Relaxed structures from a DFT study of Si at the Σ7 (321)[-111] symmetric tilt grain boundary in fcc Ir

They can include metastable forms and reference structures, such as a clean host or a free molecule. Learned potentials proposed many of the starting structures, and made any amorphous part.

A periodic cell (143 Ir and 1 Si atoms), relaxed in r2SCAN with the first 24 atoms held:
144
Lattice="8.8796 -4.1531 0 2.2199 8.3061 0 0 0 25.2326" pbc="T T T"
Ir 6.044 -2.515 0.535
Ir 3.824 1.638 0.535
Ir 1.605 5.791 0.535
Ir 3.997 -0.877 0.887
Ir 1.778 3.276 0.887
Ir 8.437 3.276 0.887
Ir 1.645 0.376 1.403
Ir 8.305 0.376 1.403
Ir 6.084 4.529 1.403
Ir 8.294 -2.226 1.959
Ir 6.074 1.927 1.959
Ir 3.854 6.08 1.959
Ir 4.964 -2.226 23.273
Ir 2.744 1.927 23.273
Ir 9.404 1.927 23.273
Ir 4.974 0.376 23.83
Ir 2.755 4.529 23.83
Ir 9.414 4.529 23.83
Ir 7.328 -0.877 24.346
Ir 5.107 3.276 24.346
Ir 2.888 7.429 24.346
Ir 0.495 1.638 24.697
Ir 7.154 1.638 24.697
Ir 4.934 5.791 24.697
Ir 6.103 -0.743 2.477
Ir 3.885 3.411 2.477
Ir 10.544 3.411 2.478
Ir 3.871 0.731 2.978
Ir 1.653 4.885 2.978
Ir 8.314 4.884 2.98
Ir 1.65 2.215 3.479
Ir 8.309 2.215 3.477
Ir 6.089 6.37 3.479
Ir 1.66 -0.441 4.005
Ir 8.32 -0.444 3.999
Ir 6.101 3.71 4.003
Ir 8.313 -3.121 4.522
Ir 6.092 1.036 4.508
Ir 3.873 5.189 4.511
Ir 6.099 -1.639 5.05
Ir 3.878 2.513 5.05
Ir 10.539 2.509 5.049
Ir 3.874 -0.159 5.558
Ir 1.657 3.99 5.553
Ir 8.316 3.987 5.556
Ir 8.303 1.325 6.043
Ir 6.083 5.479 6.043
Ir 1.648 1.337 6.058
Ir 8.317 -1.331 6.581
Ir 6.1 2.823 6.585
Ir 3.877 6.976 6.59
Ir 6.086 0.156 7.07
Ir 3.865 4.312 7.076
Ir 10.529 4.306 7.071
Ir 6.085 -2.526 7.58
Ir 3.874 1.641 7.591
Ir 1.64 5.783 7.586
Ir 3.869 -1.042 8.117
Ir 1.653 3.118 8.128
Ir 8.307 3.102 8.132
Ir 1.645 0.434 8.634
Ir 8.302 0.441 8.62
Ir 6.084 4.591 8.63
Ir 8.316 -2.234 9.142
Ir 6.088 1.931 9.148
Ir 3.861 6.081 9.151
Ir 6.096 -0.741 9.644
Ir 3.861 3.438 9.668
Ir 10.51 3.402 9.664
Ir 3.868 0.748 10.154
Ir 1.624 4.905 10.174
Ir 8.312 4.875 10.152
Ir 1.67 2.203 10.675
Ir 8.312 2.194 10.714
Ir 6.114 6.374 10.662
Ir 1.678 -0.422 11.225
Ir 8.316 -0.425 11.191
Ir 6.104 3.787 11.231
Ir 8.206 -3.27 11.715
Ir 5.98 0.88 11.74
Ir 3.724 5.082 11.768
Ir 6.144 -1.641 12.078
Ir 3.933 2.528 12.084
Si 1.838 6.789 12.118
Ir 9.514 -1.617 13.144
Ir 7.279 2.541 13.157
Ir 5.114 6.674 13.159
Ir 9.405 0.984 13.312
Ir 2.672 0.871 13.503
Ir 7.135 5.04 13.537
Ir 5.043 -0.364 14.028
Ir 9.505 3.749 13.965
Ir 2.806 3.756 14.044
Ir 7.268 -1.923 14.548
Ir 2.846 6.374 14.542
Ir 5.042 2.237 14.567
Ir 0.565 0.753 15.076
Ir 7.249 0.756 15.075
Ir 5.013 4.899 15.096
Ir 2.803 -0.727 15.596
Ir 9.452 -0.71 15.56
Ir 7.242 3.411 15.602
Ir 5.024 -2.218 16.091
Ir 2.8 1.941 16.084
Ir 9.477 1.936 16.062
Ir 5.019 0.451 16.607
Ir 2.784 4.593 16.615
Ir 9.449 4.599 16.599
Ir 7.234 -1.032 17.105
Ir 5.014 3.116 17.121
Ir 2.794 7.271 17.105
Ir 0.565 1.649 17.643
Ir 7.23 1.638 17.654
Ir 5.002 5.793 17.659
Ir 2.792 0.164 18.159
Ir 9.443 0.163 18.16
Ir 7.226 4.315 18.166
Ir 5.017 -1.325 18.648
Ir 2.796 2.828 18.645
Ir 9.458 2.825 18.631
Ir 7.218 -2.824 19.185
Ir 5.001 1.33 19.198
Ir 2.778 5.487 19.194
Ir 0.569 -0.152 19.666
Ir 7.23 -0.16 19.678
Ir 5.009 3.995 19.681
Ir 9.449 -1.636 20.183
Ir 7.23 2.515 20.184
Ir 5.01 6.672 20.187
Ir 2.781 1.041 20.721
Ir 9.442 1.041 20.723
Ir 7.221 5.192 20.723
Ir 5.004 -0.443 21.234
Ir 2.784 3.711 21.23
Ir 9.446 3.709 21.225
Ir 7.211 -1.937 21.754
Ir 4.992 2.218 21.759
Ir 2.771 6.375 21.757
Ir 0.552 0.735 22.251
Ir 7.212 0.733 22.254
Ir 4.991 4.888 22.254
Ir 2.781 -0.74 22.759
Ir 9.441 -0.742 22.756
Ir 7.223 3.412 22.756

A periodic cell (143 Ir and 1 Si atoms), relaxed in r2SCAN with the first 24 atoms held:
144
Lattice="8.8796 -4.1531 0 2.2199 8.3061 0 0 0 25.2326" pbc="T T T"
Ir 6.044 -2.515 0.535
Ir 3.824 1.638 0.535
Ir 1.605 5.791 0.535
Ir 3.997 -0.877 0.887
Ir 1.778 3.276 0.887
Ir 8.437 3.276 0.887
Ir 1.645 0.376 1.403
Ir 8.305 0.376 1.403
Ir 6.084 4.529 1.403
Ir 8.294 -2.226 1.959
Ir 6.074 1.927 1.959
Ir 3.854 6.08 1.959
Ir 4.964 -2.226 23.273
Ir 2.744 1.927 23.273
Ir 9.404 1.927 23.273
Ir 4.974 0.376 23.83
Ir 2.755 4.529 23.83
Ir 9.414 4.529 23.83
Ir 7.328 -0.877 24.346
Ir 5.107 3.276 24.346
Ir 2.888 7.429 24.346
Ir 0.495 1.638 24.697
Ir 7.154 1.638 24.697
Ir 4.934 5.791 24.697
Ir 6.111 -0.734 2.471
Ir 3.891 3.418 2.472
Ir 10.551 3.419 2.472
Ir 3.88 0.74 2.975
Ir 1.66 4.892 2.977
Ir 8.321 4.894 2.977
Ir 1.66 2.228 3.469
Ir 8.32 2.228 3.471
Ir 6.101 6.383 3.477
Ir 1.671 -0.434 4.003
Ir 8.334 -0.43 3.998
Ir 6.112 3.724 4.001
Ir 8.329 -3.099 4.506
Ir 6.109 1.052 4.506
Ir 3.89 5.203 4.506
Ir 6.119 -1.619 5.045
Ir 3.899 2.534 5.041
Ir 10.556 2.531 5.038
Ir 3.903 -0.128 5.558
Ir 1.679 4.009 5.555
Ir 8.337 4.01 5.551
Ir 8.328 1.348 6.032
Ir 1.665 1.351 6.03
Ir 6.106 5.5 6.038
Ir 8.346 -1.308 6.581
Ir 6.124 2.847 6.588
Ir 3.907 7.005 6.572
Ir 6.123 0.189 7.071
Ir 3.891 4.337 7.074
Ir 10.552 4.333 7.064
Ir 6.112 -2.497 7.572
Ir 3.891 1.666 7.577
Ir 1.676 5.815 7.567
Ir 3.905 -1.011 8.102
Ir 8.342 3.133 8.114
Ir 1.687 3.153 8.12
Ir 1.679 0.479 8.609
Ir 8.334 0.467 8.62
Ir 6.108 4.621 8.631
Ir 8.352 -2.195 9.144
Ir 3.924 6.133 9.129
Ir 6.129 1.975 9.165
Ir 6.139 -0.7 9.631
Ir 10.576 3.435 9.639
Ir 3.904 3.488 9.68
Ir 3.901 0.78 10.138
Ir 1.701 4.922 10.149
Ir 8.336 4.918 10.136
Ir 6.162 6.421 10.622
Ir 1.721 2.264 10.668
Ir 8.373 2.259 10.675
Ir 8.362 -0.361 11.21
Ir 1.702 -0.327 11.17
Ir 6.117 3.845 11.231
Ir 8.212 -3.273 11.727
Ir 6.002 0.881 11.727
Si 3.509 4.866 11.986
Ir 6.177 -1.627 12.07
Ir 3.955 2.509 12.106
Ir 1.791 6.666 12.072
Ir 4.978 6.516 13.022
Ir 7.261 2.519 13.147
Ir 9.472 -1.647 13.152
Ir 2.629 0.805 13.475
Ir 9.329 0.886 13.515
Ir 7.123 5.045 13.533
Ir 4.985 -0.422 14.001
Ir 9.456 3.737 14.012
Ir 2.753 3.692 14.092
Ir 7.225 -1.958 14.565
Ir 5.004 2.195 14.571
Ir 2.774 6.327 14.579
Ir 0.549 0.71 15.08
Ir 7.191 0.714 15.069
Ir 4.976 4.86 15.08
Ir 2.763 -0.78 15.553
Ir 9.422 -0.768 15.596
Ir 7.204 3.393 15.592
Ir 4.984 -2.243 16.09
Ir 2.766 1.883 16.115
Ir 9.416 1.904 16.093
Ir 4.976 0.412 16.598
Ir 2.76 4.566 16.625
Ir 9.421 4.57 16.608
Ir 7.199 -1.064 17.118
Ir 4.984 3.085 17.125
Ir 2.763 7.235 17.118
Ir 0.538 1.612 17.657
Ir 7.194 1.613 17.654
Ir 4.976 5.763 17.654
Ir 2.759 0.124 18.152
Ir 9.419 0.137 18.166
Ir 7.2 4.292 18.165
Ir 4.99 -1.35 18.649
Ir 9.431 2.804 18.65
Ir 2.774 2.803 18.658
Ir 7.197 -2.844 19.191
Ir 4.977 1.306 19.192
Ir 2.757 5.463 19.2
Ir 0.549 -0.18 19.678
Ir 7.208 -0.177 19.679
Ir 4.99 3.975 19.685
Ir 9.431 -1.655 20.188
Ir 7.213 2.499 20.185
Ir 4.993 6.65 20.186
Ir 2.764 1.018 20.718
Ir 9.425 1.024 20.726
Ir 7.205 5.179 20.726
Ir 4.993 -0.454 21.235
Ir 2.772 3.696 21.233
Ir 9.432 3.698 21.233
Ir 7.201 -1.946 21.757
Ir 4.981 2.206 21.757
Ir 2.761 6.361 21.762
Ir 0.542 0.725 22.256
Ir 7.202 0.726 22.256
Ir 4.981 4.878 22.258
Ir 2.776 -0.748 22.757
Ir 9.435 -0.747 22.757
Ir 7.215 3.406 22.757

A periodic cell (144 Ir and 1 Si atoms), relaxed in r2SCAN with the first 24 atoms held:
145
Lattice="8.8796 -4.1531 0 2.2199 8.3061 0 0 0 25.2326" pbc="T T T"
Ir 6.044 -2.515 0.535
Ir 3.824 1.638 0.535
Ir 1.605 5.791 0.535
Ir 3.997 -0.877 0.887
Ir 1.778 3.276 0.887
Ir 8.437 3.276 0.887
Ir 1.645 0.376 1.403
Ir 8.305 0.376 1.403
Ir 6.084 4.529 1.403
Ir 8.294 -2.226 1.959
Ir 6.074 1.927 1.959
Ir 3.854 6.08 1.959
Ir 4.964 -2.226 23.273
Ir 2.744 1.927 23.273
Ir 9.404 1.927 23.273
Ir 4.974 0.376 23.83
Ir 2.755 4.529 23.83
Ir 9.414 4.529 23.83
Ir 7.328 -0.877 24.346
Ir 5.107 3.276 24.346
Ir 2.888 7.429 24.346
Ir 0.495 1.638 24.697
Ir 7.154 1.638 24.697
Ir 4.934 5.791 24.697
Ir 6.113 -0.736 2.462
Ir 3.893 3.415 2.46
Ir 10.552 3.418 2.455
Ir 3.881 0.735 2.966
Ir 1.662 4.886 2.966
Ir 8.32 4.891 2.97
Ir 1.661 2.221 3.459
Ir 8.32 2.225 3.455
Ir 6.102 6.374 3.458
Ir 1.676 -0.436 3.971
Ir 8.334 -0.436 3.983
Ir 6.115 3.715 3.984
Ir 8.33 -3.107 4.491
Ir 6.11 1.043 4.492
Ir 3.892 5.196 4.488
Ir 6.121 -1.628 5.027
Ir 3.902 2.52 5.024
Ir 10.559 2.532 4.995
Ir 3.898 -0.156 5.525
Ir 1.68 3.995 5.524
Ir 8.339 4.003 5.531
Ir 1.669 1.332 6.012
Ir 8.327 1.341 6.009
Ir 6.111 5.488 6.012
Ir 3.911 6.982 6.542
Ir 8.347 -1.319 6.559
Ir 6.129 2.832 6.562
Ir 6.119 0.171 7.044
Ir 3.897 4.319 7.036
Ir 10.555 4.327 7.044
Ir 6.116 -2.506 7.549
Ir 3.896 1.637 7.543
Ir 1.676 5.821 7.483
Ir 3.91 -1.027 8.084
Ir 1.693 3.118 8.068
Ir 8.345 3.128 8.088
Ir 1.689 0.441 8.571
Ir 8.341 0.466 8.574
Ir 6.127 4.606 8.59
Ir 8.353 -2.211 9.112
Ir 6.134 1.944 9.122
Ir 3.921 6.104 9.066
Ir 6.132 -0.721 9.604
Ir 3.933 3.401 9.585
Ir 10.566 3.43 9.602
Ir 1.674 4.949 10.007
Ir 3.908 0.751 10.123
Ir 8.342 4.911 10.12
Ir 1.691 2.196 10.644
Ir 6.175 6.409 10.645
Ir 8.351 2.252 10.655
Ir 1.726 -0.385 11.204
Ir 8.338 -0.378 11.167
Ir 6.17 3.789 11.196
Ir 3.919 5.163 11.557
Ir 8.226 -3.259 11.679
Ir 6.036 0.895 11.698
Ir 6.188 -1.628 12.072
Ir 3.995 2.539 12.07
Ir 10.62 2.554 12.064
Si 1.882 4.081 12.129
Ir 9.425 -1.714 13.206
Ir 7.261 2.523 13.173
Ir 5.074 6.679 13.178
Ir 7.13 5.059 13.546
Ir 2.703 0.899 13.555
Ir 9.332 0.99 13.654
Ir 5.035 -0.391 14.034
Ir 9.462 3.748 14.034
Ir 2.85 3.671 14.195
Ir 7.21 -1.937 14.61
Ir 5.013 2.207 14.585
Ir 2.797 6.375 14.596
Ir 0.55 0.715 15.138
Ir 7.195 0.73 15.132
Ir 4.994 4.897 15.115
Ir 2.779 -0.754 15.627
Ir 7.214 3.409 15.619
Ir 9.415 -0.766 15.66
Ir 4.99 -2.23 16.125
Ir 2.762 1.892 16.158
Ir 9.434 1.929 16.15
Ir 9.424 4.586 16.643
Ir 4.982 0.434 16.651
Ir 2.765 4.597 16.666
Ir 4.995 3.105 17.148
Ir 7.207 -1.047 17.152
Ir 2.774 7.249 17.163
Ir 0.542 1.621 17.696
Ir 7.2 1.632 17.687
Ir 4.984 5.781 17.692
Ir 2.767 0.145 18.203
Ir 9.426 0.155 18.196
Ir 7.206 4.306 18.188
Ir 4.996 -1.338 18.678
Ir 2.781 2.816 18.681
Ir 9.438 2.821 18.685
Ir 7.201 -2.833 19.218
Ir 4.984 1.321 19.218
Ir 2.764 5.473 19.234
Ir 0.555 -0.171 19.708
Ir 7.214 -0.165 19.703
Ir 4.995 3.986 19.703
Ir 9.435 -1.643 20.211
Ir 7.216 2.512 20.209
Ir 4.994 6.658 20.218
Ir 2.769 1.032 20.743
Ir 9.429 1.034 20.744
Ir 7.209 5.186 20.742
Ir 4.995 -0.447 21.249
Ir 2.775 3.704 21.253
Ir 9.434 3.708 21.255
Ir 7.204 -1.938 21.772
Ir 4.985 2.213 21.774
Ir 2.764 6.367 21.783
Ir 0.544 0.731 22.266
Ir 7.204 0.732 22.265
Ir 4.984 4.88 22.268
Ir 2.778 -0.742 22.773
Ir 9.437 -0.742 22.771
Ir 7.216 3.411 22.773

A periodic cell (143 Ir and 1 Si atoms), relaxed in r2SCAN with the first 24 atoms held:
144
Lattice="8.8796 -4.1531 0 2.2199 8.3061 0 0 0 25.2326" pbc="T T T"
Ir 6.044 -2.515 0.535
Ir 3.824 1.638 0.535
Ir 1.605 5.791 0.535
Ir 3.997 -0.877 0.887
Ir 1.778 3.276 0.887
Ir 8.437 3.276 0.887
Ir 1.645 0.376 1.403
Ir 8.305 0.376 1.403
Ir 6.084 4.529 1.403
Ir 8.294 -2.226 1.959
Ir 6.074 1.927 1.959
Ir 3.854 6.08 1.959
Ir 4.964 -2.226 23.273
Ir 2.744 1.927 23.273
Ir 9.404 1.927 23.273
Ir 4.974 0.376 23.83
Ir 2.755 4.529 23.83
Ir 9.414 4.529 23.83
Ir 7.328 -0.877 24.346
Ir 5.107 3.276 24.346
Ir 2.888 7.429 24.346
Ir 0.495 1.638 24.697
Ir 7.154 1.638 24.697
Ir 4.934 5.791 24.697
Ir 6.111 -0.746 2.475
Ir 3.89 3.41 2.473
Ir 10.551 3.409 2.471
Ir 3.883 0.73 2.978
Ir 1.661 4.884 2.98
Ir 8.32 4.88 2.98
Ir 1.66 2.213 3.471
Ir 8.319 2.209 3.473
Ir 6.1 6.365 3.472
Ir 8.334 -0.451 3.997
Ir 1.673 -0.45 3.996
Ir 6.112 3.705 3.995
Ir 8.33 -3.122 4.502
Ir 6.107 1.031 4.506
Ir 3.891 5.183 4.507
Ir 6.119 -1.648 5.048
Ir 3.899 2.507 5.045
Ir 10.561 2.51 5.046
Ir 3.898 -0.17 5.547
Ir 1.677 3.983 5.552
Ir 8.336 3.981 5.554
Ir 1.664 1.318 6.033
Ir 8.331 1.322 6.02
Ir 6.108 5.467 6.035
Ir 8.347 -1.348 6.582
Ir 6.129 2.81 6.586
Ir 3.913 6.967 6.586
Ir 6.12 0.149 7.062
Ir 3.899 4.301 7.07
Ir 10.553 4.288 7.06
Ir 6.122 -2.533 7.572
Ir 3.891 1.621 7.573
Ir 1.679 5.779 7.573
Ir 3.892 -1.058 8.115
Ir 1.683 3.096 8.113
Ir 8.35 3.09 8.129
Ir 1.674 0.431 8.617
Ir 8.333 0.418 8.607
Ir 6.134 4.582 8.629
Ir 6.132 1.912 9.139
Ir 8.355 -2.22 9.181
Ir 3.927 6.075 9.15
Ir 6.107 -0.761 9.605
Ir 3.919 3.402 9.638
Ir 10.568 3.389 9.641
Ir 3.897 0.728 10.143
Ir 1.688 4.865 10.133
Ir 8.357 4.887 10.157
Ir 8.345 2.101 10.738
Ir 1.71 2.223 10.675
Ir 6.18 6.375 10.698
Si 8.446 -0.426 11.063
Ir 1.706 -0.389 11.197
Ir 6.16 3.754 11.207
Ir 8.228 -3.339 11.741
Ir 6.035 0.926 11.685
Ir 3.799 5.01 11.73
Ir 6.304 -1.589 12.055
Ir 3.986 2.508 12.088
Ir 10.644 2.482 12.07
Ir 9.39 -1.491 13.058
Ir 5.047 6.686 13.149
Ir 7.274 2.545 13.179
Ir 2.627 0.913 13.483
Ir 7.14 5.101 13.506
Ir 9.372 1.03 13.652
Ir 5.017 -0.36 13.98
Ir 2.769 3.765 14.001
Ir 9.467 3.792 13.995
Ir 7.209 -1.9 14.589
Ir 5.014 2.246 14.578
Ir 2.792 6.396 14.568
Ir 0.531 0.776 15.075
Ir 7.193 0.766 15.102
Ir 4.983 4.913 15.079
Ir 2.767 -0.705 15.577
Ir 9.421 -0.725 15.579
Ir 7.202 3.447 15.6
Ir 4.985 -2.198 16.089
Ir 2.762 1.951 16.079
Ir 9.428 1.954 16.133
Ir 4.976 0.463 16.612
Ir 2.767 4.606 16.608
Ir 9.417 4.619 16.611
Ir 7.204 -1.022 17.125
Ir 4.985 3.131 17.12
Ir 2.769 7.295 17.113
Ir 0.539 1.652 17.657
Ir 7.198 1.655 17.666
Ir 4.978 5.808 17.652
Ir 2.76 0.173 18.162
Ir 9.422 0.17 18.169
Ir 7.198 4.331 18.17
Ir 2.776 2.837 18.648
Ir 4.993 -1.315 18.65
Ir 9.435 2.84 18.653
Ir 7.198 -2.816 19.195
Ir 4.978 1.338 19.192
Ir 2.76 5.497 19.187
Ir 0.55 -0.151 19.684
Ir 7.21 -0.15 19.686
Ir 4.989 4.007 19.68
Ir 9.434 -1.629 20.188
Ir 7.215 2.528 20.191
Ir 4.994 6.678 20.187
Ir 2.767 1.046 20.725
Ir 9.429 1.045 20.726
Ir 7.207 5.199 20.728
Ir 4.992 -0.435 21.235
Ir 2.773 3.716 21.232
Ir 9.433 3.719 21.243
Ir 7.202 -1.93 21.759
Ir 4.982 2.224 21.757
Ir 2.762 6.377 21.759
Ir 0.545 0.737 22.256
Ir 7.204 0.738 22.258
Ir 4.982 4.89 22.256
Ir 2.777 -0.739 22.758
Ir 9.436 -0.739 22.758
Ir 7.216 3.416 22.761

A periodic cell (143 Ir and 1 Si atoms), relaxed in r2SCAN with the first 24 atoms held:
144
Lattice="8.8796 -4.1531 0 2.2199 8.3061 0 0 0 25.2326" pbc="T T T"
Ir 6.044 -2.515 0.535
Ir 3.824 1.638 0.535
Ir 1.605 5.791 0.535
Ir 3.997 -0.877 0.887
Ir 1.778 3.276 0.887
Ir 8.437 3.276 0.887
Ir 1.645 0.376 1.403
Ir 8.305 0.376 1.403
Ir 6.084 4.529 1.403
Ir 8.294 -2.226 1.959
Ir 6.074 1.927 1.959
Ir 3.854 6.08 1.959
Ir 4.964 -2.226 23.273
Ir 2.744 1.927 23.273
Ir 9.404 1.927 23.273
Ir 4.974 0.376 23.83
Ir 2.755 4.529 23.83
Ir 9.414 4.529 23.83
Ir 7.328 -0.877 24.346
Ir 5.107 3.276 24.346
Ir 2.888 7.429 24.346
Ir 0.495 1.638 24.697
Ir 7.154 1.638 24.697
Ir 4.934 5.791 24.697
Ir 6.108 -0.74 2.471
Ir 3.888 3.414 2.474
Ir 10.548 3.41 2.483
Ir 3.877 0.733 2.977
Ir 1.657 4.885 2.977
Ir 8.314 4.888 2.976
Ir 1.656 2.22 3.47
Ir 8.312 2.219 3.47
Ir 6.096 6.371 3.475
Ir 1.674 -0.434 4.005
Ir 8.33 -0.44 4.002
Ir 6.108 3.712 3.999
Ir 8.322 -3.11 4.505
Ir 6.101 1.04 4.504
Ir 3.882 5.194 4.511
Ir 6.113 -1.637 5.043
Ir 3.889 2.52 5.047
Ir 10.553 2.522 5.031
Ir 3.9 -0.157 5.554
Ir 1.668 3.997 5.558
Ir 8.332 3.991 5.551
Ir 1.654 1.329 6.037
Ir 8.316 1.329 6.037
Ir 6.096 5.481 6.039
Ir 8.341 -1.324 6.579
Ir 6.115 2.823 6.588
Ir 3.897 6.98 6.587
Ir 6.098 0.155 7.07
Ir 3.881 4.315 7.069
Ir 10.546 4.314 7.069
Ir 6.105 -2.514 7.576
Ir 3.874 1.637 7.572
Ir 1.663 5.792 7.59
Ir 3.894 -1.034 8.112
Ir 8.333 3.116 8.11
Ir 1.677 3.152 8.144
Ir 1.664 0.448 8.617
Ir 8.329 0.455 8.627
Ir 6.108 4.596 8.626
Ir 8.34 -2.206 9.149
Ir 6.113 1.935 9.148
Ir 3.883 6.078 9.136
Ir 6.122 -0.725 9.644
Ir 3.906 3.411 9.64
Ir 10.552 3.403 9.634
Ir 3.882 0.741 10.142
Ir 8.324 4.898 10.143
Si 1.626 4.879 10.17
Ir 1.688 2.242 10.671
Ir 8.346 2.236 10.654
Ir 6.14 6.376 10.664
Ir 1.685 -0.384 11.202
Ir 8.394 -0.365 11.2
Ir 6.122 3.782 11.217
Ir 8.212 -3.286 11.728
Ir 5.997 0.871 11.729
Ir 3.714 5.034 11.678
Ir 6.191 -1.641 12.078
Ir 3.951 2.519 12.084
Ir 10.601 2.494 12.06
Ir 7.281 2.514 13.148
Ir 5.048 6.651 13.134
Ir 9.497 -1.649 13.157
Ir 2.655 0.859 13.488
Ir 9.326 0.876 13.511
Ir 7.107 5.039 13.501
Ir 5.014 -0.387 14.014
Ir 2.792 3.765 14.021
Ir 9.455 3.763 14.013
Ir 7.243 -1.936 14.572
Ir 5.026 2.22 14.567
Ir 2.803 6.367 14.565
Ir 0.548 0.731 15.083
Ir 7.207 0.736 15.082
Ir 4.988 4.888 15.083
Ir 2.779 -0.741 15.582
Ir 9.439 -0.737 15.592
Ir 7.218 3.419 15.587
Ir 5.001 -2.223 16.087
Ir 2.783 1.928 16.084
Ir 9.44 1.93 16.088
Ir 4.988 0.439 16.609
Ir 2.77 4.587 16.613
Ir 9.43 4.591 16.611
Ir 7.215 -1.042 17.118
Ir 4.996 3.111 17.116
Ir 2.774 7.261 17.118
Ir 0.548 1.632 17.655
Ir 7.207 1.633 17.656
Ir 4.987 5.787 17.657
Ir 2.769 0.153 18.16
Ir 9.429 0.154 18.166
Ir 7.209 4.308 18.163
Ir 5.002 -1.332 18.648
Ir 2.782 2.82 18.648
Ir 9.442 2.82 18.649
Ir 7.204 -2.829 19.195
Ir 4.984 1.325 19.194
Ir 2.765 5.477 19.196
Ir 0.558 -0.164 19.68
Ir 7.217 -0.163 19.68
Ir 4.997 3.99 19.68
Ir 9.439 -1.642 20.187
Ir 7.219 2.512 20.186
Ir 5 6.665 20.187
Ir 2.771 1.035 20.724
Ir 9.431 1.035 20.726
Ir 7.212 5.188 20.724
Ir 4.996 -0.446 21.232
Ir 2.777 3.706 21.232
Ir 9.437 3.707 21.233
Ir 7.205 -1.938 21.758
Ir 4.985 2.215 21.758
Ir 2.765 6.368 21.76
Ir 0.546 0.732 22.255
Ir 7.206 0.732 22.256
Ir 4.986 4.885 22.256
Ir 2.777 -0.743 22.759
Ir 9.437 -0.743 22.758
Ir 7.217 3.41 22.758

A periodic cell (143 Ir and 1 Si atoms), relaxed in r2SCAN with the first 24 atoms held:
144
Lattice="8.8796 -4.1531 0 2.2199 8.3061 0 0 0 25.2326" pbc="T T T"
Ir 6.044 -2.515 0.535
Ir 3.824 1.638 0.535
Ir 1.605 5.791 0.535
Ir 3.997 -0.877 0.887
Ir 1.778 3.276 0.887
Ir 8.437 3.276 0.887
Ir 1.645 0.376 1.403
Ir 8.305 0.376 1.403
Ir 6.084 4.529 1.403
Ir 8.294 -2.226 1.959
Ir 6.074 1.927 1.959
Ir 3.854 6.08 1.959
Ir 4.964 -2.226 23.273
Ir 2.744 1.927 23.273
Ir 9.404 1.927 23.273
Ir 4.974 0.376 23.83
Ir 2.755 4.529 23.83
Ir 9.414 4.529 23.83
Ir 7.328 -0.877 24.346
Ir 5.107 3.276 24.346
Ir 2.888 7.429 24.346
Ir 0.495 1.638 24.697
Ir 7.154 1.638 24.697
Ir 4.934 5.791 24.697
Ir 6.109 -0.74 2.473
Ir 3.89 3.416 2.473
Ir 10.548 3.413 2.474
Ir 3.876 0.737 2.977
Ir 1.657 4.885 2.982
Ir 8.319 4.886 2.977
Ir 1.655 2.219 3.471
Ir 8.316 2.218 3.474
Ir 6.096 6.373 3.471
Ir 1.669 -0.437 3.996
Ir 8.327 -0.443 4.002
Ir 6.109 3.711 3.998
Ir 8.327 -3.114 4.511
Ir 6.102 1.038 4.507
Ir 3.888 5.2 4.513
Ir 6.113 -1.637 5.044
Ir 3.891 2.522 5.046
Ir 10.553 2.52 5.047
Ir 3.888 -0.157 5.549
Ir 1.671 4.001 5.541
Ir 8.333 3.991 5.549
Ir 1.656 1.332 6.04
Ir 8.318 1.326 6.041
Ir 6.107 5.482 6.035
Ir 8.339 -1.331 6.588
Ir 6.117 2.825 6.585
Ir 3.895 6.973 6.576
Ir 6.106 0.156 7.069
Ir 3.878 4.318 7.069
Ir 10.547 4.321 7.075
Ir 6.09 -2.525 7.575
Ir 3.882 1.641 7.572
Ir 1.664 5.791 7.583
Ir 3.888 -1.037 8.109
Ir 1.679 3.105 8.121
Ir 8.341 3.121 8.114
Ir 8.333 0.435 8.623
Ir 1.672 0.452 8.62
Ir 6.102 4.604 8.619
Ir 6.127 1.936 9.149
Ir 8.364 -2.214 9.201
Ir 3.886 6.103 9.154
Ir 6.124 -0.732 9.64
Ir 3.913 3.43 9.626
Ir 10.557 3.439 9.654
Ir 3.904 0.745 10.108
Ir 8.301 4.899 10.149
Ir 1.665 4.866 10.151
Si 1.652 2.243 10.692
Ir 8.364 2.227 10.666
Ir 6.113 6.395 10.653
Ir 8.352 -0.37 11.218
Ir 1.667 -0.253 11.209
Ir 6.118 3.769 11.212
Ir 5.978 0.884 11.727
Ir 3.768 5.013 11.723
Ir 8.133 -3.314 11.778
Ir 6.142 -1.632 12.076
Ir 3.881 2.508 12.05
Ir 10.63 2.5 12.092
Ir 9.517 -1.665 13.117
Ir 7.27 2.512 13.147
Ir 5.038 6.676 13.132
Ir 2.675 0.875 13.524
Ir 9.308 0.855 13.487
Ir 7.093 5.026 13.497
Ir 5.011 -0.384 14.018
Ir 2.796 3.781 14.028
Ir 9.45 3.757 14.035
Ir 7.244 -1.94 14.561
Ir 5.015 2.22 14.56
Ir 2.807 6.378 14.58
Ir 0.554 0.737 15.083
Ir 7.208 0.734 15.084
Ir 4.99 4.892 15.08
Ir 2.785 -0.742 15.593
Ir 9.443 -0.738 15.579
Ir 7.221 3.415 15.586
Ir 5.004 -2.223 16.084
Ir 2.78 1.933 16.093
Ir 9.44 1.928 16.088
Ir 4.993 0.442 16.611
Ir 2.771 4.595 16.612
Ir 9.433 4.593 16.615
Ir 7.215 -1.044 17.114
Ir 4.996 3.112 17.116
Ir 2.776 7.263 17.122
Ir 0.548 1.634 17.656
Ir 7.208 1.634 17.655
Ir 4.991 5.787 17.656
Ir 2.769 0.156 18.164
Ir 9.43 0.152 18.158
Ir 7.21 4.308 18.164
Ir 5.003 -1.331 18.647
Ir 9.443 2.822 18.65
Ir 2.782 2.822 18.651
Ir 7.205 -2.828 19.196
Ir 4.986 1.325 19.195
Ir 2.765 5.477 19.198
Ir 0.558 -0.162 19.682
Ir 7.218 -0.163 19.679
Ir 4.998 3.99 19.679
Ir 9.44 -1.641 20.187
Ir 7.22 2.513 20.187
Ir 5 6.665 20.186
Ir 2.773 1.035 20.725
Ir 9.431 1.034 20.724
Ir 7.212 5.189 20.726
Ir 4.998 -0.447 21.232
Ir 2.778 3.708 21.234
Ir 9.437 3.706 21.232
Ir 7.206 -1.937 21.759
Ir 4.986 2.215 21.759
Ir 2.765 6.37 21.759
Ir 0.546 0.732 22.256
Ir 7.206 0.731 22.255
Ir 4.986 4.885 22.255
Ir 2.778 -0.743 22.758
Ir 9.438 -0.742 22.759
Ir 7.218 3.411 22.759
